Relaxed structures from a DFT study of Nb on Cu's site at the 1/2⟨110⟩ edge dislocation in Cu (Fm-3m)

They can include metastable forms and reference structures, such as a clean host or a free molecule. Learned potentials proposed many of the starting structures, and made any amorphous part.

The defect in the dipole's cell (Cu743Nb), relaxed in PBEsol with the first 500 atoms held:
744
Lattice="39.2928 0 0 0.0652 24.6673 2.1821 0 0 8.7284" pbc="T T T"
Cu 5.089 1.185 0.643
Cu 7.713 1.241 0.63
Cu 12.999 1.242 0.629
Cu 15.63 1.194 0.639
Cu 10.354 1.254 0.627
Cu 18.799 7.198 0.646
Cu 26.096 0.787 0.714
Cu 28.706 0.751 0.716
Cu 31.32 0.75 0.717
Cu 33.928 0.782 0.716
Cu 23.487 0.863 0.704
Cu 36.534 0.855 0.705
Cu 20.872 0.974 0.684
Cu 39.145 0.963 0.687
Cu 2.47 1.083 0.664
Cu 18.251 1.096 0.66
Cu 4.413 7.314 0.707
Cu 16.393 7.328 0.745
Cu 6.801 7.376 0.841
Cu 14.007 7.36 0.882
Cu 9.194 7.347 0.952
Cu 11.606 7.337 0.968
Cu 11.69 3.262 1.247
Cu 1.09 3.043 1.344
Cu 19.637 3.057 1.338
Cu 3.714 3.163 1.313
Cu 6.355 3.248 1.277
Cu 14.358 3.248 1.267
Cu 17.007 3.177 1.303
Cu 9.016 3.266 1.251
Cu 35.009 8.998 1.342
Cu 27.433 2.8 1.384
Cu 30.016 2.782 1.385
Cu 32.599 2.797 1.386
Cu 35.184 2.846 1.381
Cu 22.25 2.94 1.364
Cu 24.846 2.852 1.379
Cu 37.776 2.931 1.367
Cu 37.483 9.075 1.36
Cu 0.648 9.191 1.385
Cu 3.089 9.328 1.43
Cu 37.361 15.303 1.44
Cu 5.526 9.432 1.498
Cu 15.269 9.433 1.52
Cu 0.508 15.44 1.487
Cu 2.964 15.559 1.514
Cu 5.437 15.64 1.531
Cu 7.921 15.679 1.546
Cu 12.893 15.679 1.548
Cu 10.399 9.442 1.607
Cu 12.832 9.444 1.587
Cu 7.966 9.455 1.571
Cu 10.407 15.689 1.554
Cu 10.356 5.27 1.825
Cu 13.034 5.269 1.841
Cu 4.961 5.233 1.935
Cu 15.742 5.24 1.909
Cu 7.671 5.276 1.856
Cu 21.044 5.02 2.031
Cu 38.989 5.01 2.039
Cu 2.3 5.124 2.001
Cu 18.425 5.138 1.986
Cu 28.745 4.833 2.072
Cu 31.298 4.831 2.073
Cu 23.625 4.925 2.056
Cu 26.189 4.862 2.068
Cu 33.853 4.858 2.071
Cu 36.414 4.918 2.061
Cu 36.209 11.102 2.103
Cu 38.665 11.208 2.132
Cu 1.818 11.341 2.164
Cu 4.266 11.46 2.203
Cu 6.72 11.522 2.248
Cu 36.041 17.319 2.158
Cu 38.456 17.451 2.243
Cu 32.718 23.4 2.246
Cu 35.344 23.451 2.234
Cu 37.963 23.549 2.213
Cu 1.288 23.669 2.191
Cu 19.561 23.681 2.189
Cu 3.9 23.779 2.171
Cu 16.947 23.789 2.17
Cu 6.506 23.856 2.16
Cu 9.114 23.892 2.158
Cu 11.727 23.894 2.159
Cu 14.338 23.862 2.16
Cu 9.175 11.532 2.286
Cu 11.625 11.528 2.291
Cu 14.078 11.518 2.26
Cu 1.626 17.575 2.27
Cu 4.123 17.67 2.273
Cu 6.636 17.729 2.274
Cu 14.188 17.732 2.275
Cu 9.154 17.755 2.276
Cu 11.671 17.755 2.277
Cu 3.779 1.138 2.835
Cu 6.399 1.22 2.817
Cu 14.316 1.224 2.814
Cu 16.941 1.15 2.831
Cu 9.031 1.251 2.81
Cu 11.678 1.251 2.809
Cu 32.547 6.896 2.782
Cu 35.064 6.934 2.784
Cu 37.572 7.008 2.784
Cu 0.765 7.115 2.794
Cu 3.209 7.248 2.841
Cu 30.013 0.746 2.898
Cu 24.791 0.82 2.893
Cu 27.4 0.765 2.898
Cu 32.625 0.761 2.899
Cu 35.231 0.814 2.894
Cu 22.18 0.915 2.877
Cu 37.838 0.906 2.879
Cu 1.16 1.023 2.858
Cu 19.562 1.036 2.854
Cu 17.591 7.269 2.869
Cu 37.408 13.226 2.871
Cu 0.561 13.357 2.907
Cu 3.01 13.484 2.937
Cu 5.608 7.36 2.953
Cu 15.2 7.36 2.996
Cu 5.47 13.57 2.965
Cu 7.936 13.607 2.993
Cu 10.403 13.612 3.007
Cu 12.869 13.604 2.997
Cu 0.148 19.567 3.039
Cu 2.738 19.674 3.008
Cu 5.306 19.753 2.991
Cu 7.864 19.8 2.985
Cu 10.417 19.815 2.985
Cu 12.971 19.803 2.987
Cu 15.529 19.76 2.993
Cu 12.81 7.347 3.118
Cu 7.995 7.365 3.088
Cu 36.807 19.45 3.092
Cu 10.399 7.336 3.155
Cu 7.683 3.263 3.444
Cu 10.353 3.264 3.428
Cu 13.026 3.259 3.437
Cu 20.946 2.996 3.534
Cu 39.077 2.984 3.539
Cu 2.4 3.104 3.512
Cu 18.324 3.12 3.504
Cu 5.032 3.214 3.477
Cu 15.685 3.222 3.467
Cu 33.767 8.975 3.517
Cu 36.248 9.031 3.533
Cu 26.14 2.821 3.565
Cu 28.725 2.787 3.567
Cu 31.308 2.786 3.568
Cu 33.891 2.817 3.567
Cu 23.549 2.892 3.555
Cu 36.479 2.884 3.558
Cu 38.715 9.129 3.553
Cu 1.87 9.259 3.587
Cu 4.307 9.389 3.643
Cu 36.143 15.245 3.589
Cu 38.58 15.371 3.648
Cu 14.05 9.445 3.74
Cu 16.489 9.4 3.664
Cu 6.747 9.452 3.719
Cu 1.733 15.503 3.684
Cu 4.199 15.605 3.705
Cu 6.678 15.664 3.721
Cu 9.164 15.687 3.733
Cu 11.65 15.686 3.735
Cu 14.135 15.665 3.723
Cu 38.032 21.527 3.731
Cu 1.356 21.648 3.703
Cu 3.956 21.751 3.683
Cu 6.545 21.821 3.673
Cu 14.296 21.827 3.674
Cu 16.885 21.76 3.683
Cu 9.128 21.856 3.671
Cu 11.711 21.858 3.672
Cu 9.183 9.448 3.778
Cu 11.615 9.441 3.786
Cu 35.399 21.422 3.766
Cu 9.018 5.274 4.016
Cu 11.693 5.269 4.009
Cu 17.093 5.196 4.133
Cu 6.315 5.265 4.074
Cu 14.385 5.262 4.051
Cu 24.909 4.889 4.246
Cu 35.132 4.884 4.25
Cu 22.338 4.968 4.228
Cu 37.699 4.961 4.234
Cu 0.993 5.065 4.204
Cu 19.741 5.077 4.194
Cu 3.622 5.183 4.154
Cu 27.468 4.844 4.253
Cu 30.021 4.828 4.255
Cu 32.575 4.841 4.255
Cu 34.978 11.068 4.271
Cu 37.438 11.149 4.3
Cu 0.595 11.273 4.329
Cu 5.203 23.822 4.347
Cu 15.642 23.831 4.346
Cu 7.809 23.879 4.34
Cu 10.42 23.897 4.341
Cu 13.033 23.882 4.341
Cu 3.041 11.406 4.365
Cu 5.492 11.499 4.407
Cu 15.305 11.501 4.418
Cu 37.243 17.382 4.391
Cu 0.389 17.517 4.444
Cu 31.399 23.391 4.43
Cu 34.033 23.419 4.424
Cu 36.653 23.495 4.406
Cu 39.272 23.609 4.384
Cu 2.595 23.727 4.363
Cu 18.253 23.739 4.361
Cu 7.948 11.531 4.452
Cu 10.4 11.53 4.475
Cu 12.851 11.526 4.461
Cu 2.872 17.626 4.455
Cu 5.379 17.704 4.455
Cu 7.895 17.745 4.457
Cu 12.93 17.747 4.459
Cu 10.413 17.758 4.459
Cu 20.872 0.974 5.048
Cu 2.47 1.083 5.029
Cu 18.251 1.096 5.024
Cu 5.089 1.185 5.007
Cu 7.713 1.241 4.994
Cu 12.999 1.242 4.993
Cu 15.63 1.194 5.003
Cu 10.354 1.254 4.991
Cu 31.288 6.888 4.963
Cu 33.806 6.911 4.966
Cu 36.32 6.966 4.966
Cu 38.819 7.058 4.969
Cu 1.993 7.179 4.992
Cu 18.799 7.198 5.011
Cu 36.183 13.174 5.033
Cu 26.096 0.787 5.079
Cu 28.706 0.751 5.08
Cu 31.32 0.75 5.081
Cu 33.928 0.782 5.08
Cu 23.487 0.863 5.068
Cu 36.534 0.855 5.07
Cu 39.145 0.963 5.051
Cu 4.413 7.314 5.071
Cu 16.393 7.328 5.109
Cu 38.631 13.289 5.072
Cu 1.784 13.423 5.105
Cu 4.239 13.533 5.133
Cu 6.801 7.376 5.206
Cu 14.007 7.36 5.246
Cu 6.703 13.594 5.162
Cu 9.17 13.612 5.185
Cu 11.636 13.61 5.187
Cu 14.101 13.593 5.167
Cu 38.132 19.508 5.243
Cu 1.447 19.623 5.204
Cu 4.023 19.717 5.18
Cu 6.586 19.781 5.169
Cu 9.141 19.811 5.166
Cu 11.694 19.812 5.167
Cu 14.249 19.785 5.171
Cu 9.194 7.347 5.316
Cu 11.606 7.337 5.332
Cu 35.464 19.403 5.313
Cu 6.355 3.248 5.641
Cu 14.358 3.248 5.632
Cu 9.016 3.266 5.615
Cu 11.69 3.262 5.612
Cu 27.433 2.8 5.749
Cu 35.184 2.846 5.746
Cu 22.25 2.94 5.728
Cu 24.846 2.852 5.743
Cu 37.776 2.931 5.731
Cu 1.09 3.043 5.708
Cu 19.637 3.057 5.702
Cu 3.714 3.163 5.677
Cu 17.007 3.177 5.668
Cu 35.009 8.998 5.707
Cu 37.483 9.075 5.724
Cu 30.016 2.782 5.75
Cu 32.599 2.797 5.75
Cu 0.648 9.191 5.75
Cu 3.089 9.328 5.794
Cu 37.361 15.303 5.804
Cu 5.526 9.432 5.862
Cu 15.269 9.433 5.884
Cu 7.966 9.455 5.936
Cu 0.508 15.44 5.851
Cu 2.964 15.559 5.878
Cu 5.437 15.64 5.896
Cu 7.921 15.679 5.91
Cu 10.407 15.689 5.918
Cu 12.893 15.679 5.912
Cu 36.717 21.469 5.93
Cu 39.343 21.589 5.898
Cu 2.658 21.703 5.874
Cu 5.251 21.791 5.859
Cu 7.837 21.843 5.854
Cu 13.003 21.847 5.855
Cu 15.589 21.798 5.86
Cu 10.42 21.861 5.854
Cu 10.399 9.442 5.971
Cu 12.832 9.444 5.951
Cu 34.075 21.391 5.966
Cu 7.671 5.276 6.22
Cu 10.356 5.27 6.189
Cu 13.034 5.268 6.205
Cu 18.425 5.138 6.35
Cu 4.961 5.233 6.299
Cu 15.742 5.24 6.273
Cu 28.745 4.833 6.436
Cu 31.298 4.831 6.437
Cu 23.625 4.925 6.421
Cu 26.189 4.862 6.432
Cu 33.853 4.858 6.435
Cu 36.414 4.918 6.425
Cu 21.044 5.02 6.395
Cu 38.989 5.01 6.403
Cu 2.3 5.124 6.365
Cu 36.209 11.102 6.468
Cu 38.665 11.208 6.496
Cu 1.818 11.341 6.528
Cu 36.041 17.319 6.522
Cu 3.9 23.779 6.536
Cu 16.947 23.789 6.534
Cu 6.506 23.856 6.524
Cu 9.114 23.892 6.523
Cu 11.727 23.894 6.523
Cu 14.338 23.862 6.525
Cu 4.266 11.46 6.567
Cu 6.72 11.522 6.612
Cu 9.175 11.532 6.65
Cu 14.078 11.518 6.624
Cu 38.456 17.451 6.607
Cu 1.626 17.575 6.634
Cu 4.123 17.67 6.637
Cu 6.636 17.729 6.638
Cu 14.188 17.732 6.639
Cu 9.154 17.755 6.641
Cu 11.671 17.755 6.642
Cu 32.718 23.4 6.61
Cu 35.344 23.451 6.598
Cu 37.963 23.549 6.577
Cu 1.288 23.669 6.555
Cu 19.561 23.681 6.553
Cu 11.625 11.528 6.655
Cu 32.547 6.896 7.146
Cu 35.064 6.934 7.148
Cu 37.572 7.008 7.148
Cu 22.18 0.915 7.241
Cu 37.838 0.906 7.243
Cu 1.16 1.023 7.222
Cu 19.562 1.036 7.218
Cu 3.779 1.138 7.199
Cu 6.399 1.22 7.181
Cu 14.316 1.224 7.178
Cu 16.941 1.15 7.195
Cu 9.031 1.251 7.173
Cu 11.678 1.251 7.173
Cu 0.765 7.115 7.157
Cu 3.209 7.248 7.204
Cu 17.591 7.269 7.233
Cu 37.408 13.226 7.235
Cu 30.013 0.746 7.262
Cu 24.791 0.82 7.256
Cu 27.4 0.765 7.262
Cu 32.625 0.761 7.263
Cu 35.231 0.814 7.258
Cu 5.608 7.36 7.316
Cu 0.561 13.357 7.271
Cu 3.01 13.484 7.302
Cu 5.47 13.57 7.33
Cu 7.864 19.8 7.349
Cu 10.417 19.815 7.349
Cu 15.2 7.36 7.36
Cu 7.936 13.607 7.357
Cu 10.403 13.612 7.371
Cu 12.869 13.604 7.362
Cu 0.148 19.567 7.403
Cu 2.738 19.674 7.372
Cu 5.306 19.753 7.355
Cu 12.971 19.803 7.351
Cu 15.529 19.76 7.357
Cu 10.399 7.336 7.519
Cu 12.809 7.347 7.482
Cu 7.995 7.365 7.452
Cu 36.807 19.45 7.456
Cu 5.032 3.214 7.841
Cu 15.685 3.222 7.83
Cu 7.683 3.263 7.808
Cu 10.353 3.264 7.792
Cu 13.026 3.259 7.801
Cu 26.14 2.821 7.929
Cu 28.725 2.787 7.931
Cu 31.308 2.786 7.932
Cu 33.891 2.817 7.931
Cu 23.549 2.892 7.919
Cu 36.479 2.884 7.921
Cu 20.946 2.996 7.898
Cu 39.077 2.984 7.902
Cu 2.4 3.104 7.875
Cu 18.324 3.12 7.868
Cu 33.767 8.975 7.881
Cu 36.248 9.031 7.896
Cu 38.715 9.129 7.917
Cu 1.87 9.259 7.951
Cu 4.307 9.389 8.007
Cu 16.489 9.4 8.028
Cu 36.143 15.245 7.954
Cu 38.58 15.371 8.013
Cu 1.733 15.503 8.049
Cu 3.956 21.751 8.048
Cu 6.545 21.821 8.037
Cu 14.296 21.827 8.038
Cu 16.885 21.76 8.048
Cu 9.128 21.856 8.036
Cu 11.711 21.858 8.036
Cu 9.183 9.448 8.142
Cu 14.05 9.445 8.104
Cu 6.747 9.452 8.083
Cu 4.199 15.605 8.07
Cu 6.678 15.664 8.086
Cu 9.164 15.687 8.098
Cu 11.65 15.686 8.099
Cu 14.135 15.665 8.088
Cu 35.399 21.422 8.13
Cu 38.032 21.527 8.095
Cu 1.356 21.648 8.067
Cu 11.615 9.441 8.15
Cu 6.315 5.265 8.438
Cu 9.018 5.274 8.38
Cu 11.693 5.269 8.373
Cu 14.385 5.262 8.414
Cu 3.622 5.183 8.518
Cu 17.093 5.196 8.497
Cu 27.468 4.844 8.616
Cu 30.021 4.828 8.618
Cu 32.575 4.841 8.619
Cu 24.909 4.889 8.609
Cu 35.132 4.884 8.613
Cu 22.338 4.968 8.592
Cu 37.699 4.961 8.597
Cu 0.993 5.065 8.568
Cu 19.741 5.077 8.558
Cu 34.978 11.068 8.635
Cu 37.438 11.149 8.663
Cu 0.595 11.273 8.693
Cu 3.041 11.406 8.729
Cu 39.272 23.609 8.749
Cu 2.595 23.727 8.727
Cu 18.253 23.739 8.725
Cu 5.203 23.822 8.711
Cu 15.642 23.831 8.711
Cu 7.809 23.879 8.705
Cu 10.42 23.897 8.706
Cu 13.033 23.882 8.706
Cu 5.492 11.499 8.771
Cu 7.948 11.531 8.816
Cu 10.4 11.53 8.839
Cu 12.851 11.526 8.825
Cu 15.305 11.501 8.782
Cu 37.243 17.382 8.756
Cu 0.389 17.517 8.809
Cu 2.872 17.626 8.82
Cu 5.379 17.704 8.82
Cu 7.895 17.745 8.822
Cu 12.93 17.747 8.823
Cu 10.413 17.758 8.824
Cu 31.399 23.391 8.795
Cu 34.033 23.419 8.789
Cu 36.653 23.495 8.771
Cu 31.288 6.888 9.327
Cu 33.806 6.911 9.329
Cu 36.32 6.966 9.33
Cu 38.819 7.058 9.332
Cu 1.993 7.179 9.356
Cu 36.183 13.174 9.398
Cu 38.631 13.289 9.437
Cu 1.784 13.423 9.47
Cu 4.239 13.533 9.498
Cu 6.703 13.594 9.527
Cu 9.17 13.612 9.549
Cu 14.101 13.593 9.532
Cu 4.023 19.717 9.545
Cu 6.586 19.781 9.534
Cu 9.141 19.811 9.531
Cu 11.694 19.812 9.532
Cu 14.249 19.785 9.536
Cu 11.636 13.61 9.552
Cu 38.132 19.508 9.608
Cu 1.447 19.623 9.568
Cu 35.464 19.403 9.677
Cu 2.658 21.703 10.239
Cu 5.251 21.791 10.224
Cu 7.837 21.843 10.218
Cu 13.003 21.847 10.22
Cu 15.589 21.798 10.224
Cu 10.42 21.861 10.219
Cu 34.075 21.391 10.331
Cu 36.717 21.469 10.295
Cu 39.343 21.589 10.263
Cu 25.07 8.991 1.349
Cu 27.553 8.959 1.331
Cu 30.039 8.953 1.322
Cu 32.525 8.961 1.328
Cu 22.598 9.075 1.368
Cu 20.146 9.204 1.396
Cu 17.707 9.344 1.447
Nb 25.172 15.231 1.36
Cu 34.934 15.207 1.371
Cu 22.654 15.314 1.439
Cu 20.242 15.451 1.481
Cu 15.362 15.644 1.532
Cu 17.818 15.569 1.511
Cu 28.86 17.31 1.912
Cu 31.266 17.302 1.917
Cu 33.658 17.271 2.022
Cu 26.47 17.352 2.009
Cu 26.347 11.035 2.083
Cu 28.812 11.034 2.054
Cu 31.279 11.03 2.055
Cu 33.745 11.045 2.074
Cu 23.88 11.09 2.113
Cu 21.428 11.217 2.135
Cu 24.026 17.404 2.146
Cu 18.981 11.354 2.169
Cu 16.532 11.467 2.21
Cu 21.624 17.462 2.234
Cu 27.436 23.41 2.247
Cu 24.803 23.463 2.235
Cu 22.18 23.561 2.213
Cu 19.178 17.588 2.266
Cu 16.693 17.68 2.275
Cu 30.082 23.395 2.25
Cu 24.998 6.934 2.787
Cu 27.512 6.897 2.783
Cu 30.03 6.885 2.78
Cu 22.495 7.014 2.789
Cu 20.019 7.128 2.805
Cu 27.595 13.124 2.781
Cu 30.051 13.114 2.765
Cu 32.506 13.111 2.784
Cu 34.959 13.138 2.828
Cu 25.141 13.098 2.86
Cu 22.692 13.238 2.867
Cu 20.24 13.367 2.903
Cu 17.787 13.492 2.935
Cu 15.33 13.571 2.969
Cu 20.695 19.582 3.049
Cu 18.1 19.687 3.013
Cu 23.324 19.506 3.126
Cu 26.04 19.419 3.195
Cu 28.731 19.378 3.224
Cu 31.411 19.372 3.224
Cu 34.11 19.376 3.174
Cu 23.833 9.032 3.542
Cu 26.311 8.975 3.523
Cu 28.795 8.957 3.506
Cu 31.28 8.956 3.506
Cu 28.855 15.206 3.453
Cu 31.278 15.198 3.464
Cu 33.708 15.191 3.513
Cu 21.37 9.139 3.562
Cu 18.926 9.277 3.6
Cu 26.426 15.198 3.567
Cu 23.926 15.262 3.624
Cu 21.49 15.384 3.636
Cu 19.059 15.514 3.684
Cu 16.605 15.612 3.703
Cu 22.096 21.557 3.743
Cu 19.487 21.66 3.706
Cu 24.747 21.445 3.777
Cu 27.412 21.398 3.802
Cu 30.078 21.381 3.811
Cu 32.748 21.381 3.799
Cu 27.65 17.298 4.132
Cu 30.06 17.312 4.086
Cu 32.464 17.285 4.141
Cu 27.578 11.041 4.247
Cu 30.043 11.033 4.231
Cu 32.512 11.034 4.243
Cu 25.248 17.296 4.236
Cu 25.113 11.05 4.296
Cu 22.655 11.159 4.304
Cu 20.205 11.287 4.331
Cu 34.849 17.279 4.275
Cu 17.757 11.417 4.369
Cu 22.843 17.403 4.371
Cu 20.411 17.529 4.439
Cu 26.119 23.435 4.42
Cu 28.757 23.398 4.431
Cu 23.492 23.51 4.407
Cu 20.865 23.627 4.387
Cu 17.94 17.639 4.456
Cu 15.44 17.711 4.457
Cu 26.255 6.913 4.966
Cu 28.771 6.888 4.963
Cu 23.744 6.97 4.968
Cu 21.252 7.067 4.975
Cu 26.373 13.12 5.002
Cu 28.827 13.116 4.95
Cu 31.279 13.111 4.95
Cu 33.731 13.118 4.987
Cu 23.912 13.179 5.044
Cu 21.46 13.296 5.067
Cu 19.012 13.432 5.1
Cu 16.561 13.539 5.134
Cu 19.39 19.637 5.213
Cu 16.811 19.729 5.184
Cu 24.693 19.414 5.332
Cu 22.005 19.523 5.261
Cu 27.401 19.383 5.389
Cu 30.077 19.377 5.412
Cu 32.755 19.369 5.389
Cu 30.062 15.203 5.633
Cu 25.071 8.99 5.72
Cu 27.553 8.964 5.695
Cu 30.039 8.956 5.685
Cu 32.526 8.96 5.691
Cu 22.599 9.082 5.731
Cu 25.178 15.217 5.724
Cu 27.649 15.2 5.67
Cu 32.492 15.19 5.662
Cu 34.926 15.207 5.734
Cu 20.145 9.206 5.758
Cu 17.706 9.343 5.81
Cu 22.702 15.311 5.783
Cu 20.284 15.448 5.844
Cu 15.371 15.644 5.896
Cu 17.835 15.568 5.874
Cu 23.425 21.481 5.934
Cu 20.794 21.599 5.905
Cu 18.183 21.715 5.876
Cu 26.078 21.416 5.961
Cu 28.743 21.386 5.99
Cu 31.414 21.379 5.991
Cu 28.848 17.306 6.276
Cu 31.262 17.302 6.283
Cu 28.815 11.032 6.418
Cu 31.281 11.029 6.415
Cu 33.746 11.045 6.439
Cu 26.347 11.05 6.449
Cu 26.443 17.298 6.352
Cu 33.656 17.27 6.385
Cu 23.882 11.107 6.477
Cu 21.423 11.213 6.499
Cu 18.978 11.353 6.53
Cu 24.048 17.324 6.479
Cu 16.531 11.466 6.575
Cu 21.64 17.456 6.595
Cu 19.185 17.587 6.633
Cu 16.694 17.679 6.638
Cu 27.435 23.41 6.61
Cu 30.078 23.392 6.613
Cu 24.804 23.46 6.599
Cu 22.181 23.56 6.579
Cu 27.512 6.895 7.146
Cu 30.033 6.881 7.142
Cu 27.609 13.111 7.146
Cu 30.06 13.11 7.127
Cu 32.507 13.11 7.147
Cu 24.998 6.931 7.152
Cu 22.495 7.012 7.152
Cu 20.016 7.124 7.166
Cu 25.142 13.146 7.203
Cu 34.959 13.138 7.192
Cu 22.675 13.222 7.228
Cu 20.23 13.362 7.264
Cu 17.785 13.491 7.299
Cu 15.33 13.571 7.332
Cu 20.699 19.574 7.416
Cu 18.099 19.686 7.379
Cu 26.064 19.421 7.529
Cu 34.11 19.376 7.537
Cu 23.35 19.454 7.472
Cu 28.74 19.376 7.587
Cu 31.413 19.371 7.59
Cu 26.424 15.208 7.827
Cu 28.859 15.199 7.829
Cu 31.279 15.196 7.818
Cu 28.802 8.943 7.867
Cu 23.832 9.028 7.902
Cu 26.312 8.971 7.884
Cu 31.282 8.955 7.869
Cu 21.362 9.123 7.922
Cu 23.925 15.249 7.882
Cu 33.708 15.189 7.878
Cu 18.924 9.276 7.964
Cu 21.493 15.371 8.007
Cu 19.06 15.512 8.038
Cu 16.605 15.611 8.067
Cu 24.749 21.436 8.132
Cu 22.112 21.533 8.1
Cu 19.489 21.658 8.069
Cu 27.414 21.401 8.163
Cu 30.079 21.382 8.175
Cu 32.748 21.38 8.163
Cu 30.056 17.309 8.446
Cu 27.642 17.301 8.491
Cu 32.464 17.283 8.506
Cu 27.593 11.009 8.604
Cu 30.05 11.027 8.596
Cu 32.513 11.034 8.608
Cu 25.113 11.05 8.64
Cu 34.849 17.279 8.638
Cu 25.246 17.354 8.578
Cu 22.638 11.123 8.661
Cu 20.199 11.281 8.696
Cu 17.756 11.418 8.734
Cu 22.853 17.371 8.736
Cu 20.871 23.619 8.748
Cu 20.42 17.523 8.801
Cu 17.941 17.637 8.818
Cu 15.441 17.711 8.821
Cu 26.117 23.431 8.787
Cu 28.757 23.399 8.796
Cu 23.492 23.505 8.77
Cu 26.255 6.911 9.33
Cu 28.771 6.887 9.328
Cu 23.744 6.968 9.332
Cu 21.252 7.065 9.34
Cu 26.397 13.072 9.336
Cu 28.839 13.107 9.313
Cu 31.283 13.109 9.316
Cu 23.887 13.123 9.381
Cu 33.732 13.118 9.35
Cu 21.45 13.288 9.429
Cu 19.01 13.432 9.466
Cu 16.56 13.538 9.497
Cu 16.812 19.728 9.548
Cu 22.018 19.513 9.622
Cu 19.395 19.634 9.573
Cu 24.7 19.444 9.693
Cu 27.41 19.406 9.747
Cu 30.072 19.376 9.776
Cu 32.755 19.368 9.752
Cu 27.687 15.203 10.018
Cu 30.1 15.201 9.998
Cu 32.507 15.19 10.028
Cu 18.185 21.714 10.238
Cu 26.08 21.417 10.335
Cu 23.425 21.486 10.3
Cu 20.796 21.599 10.264
Cu 28.75 21.395 10.358
Cu 31.413 21.378 10.354
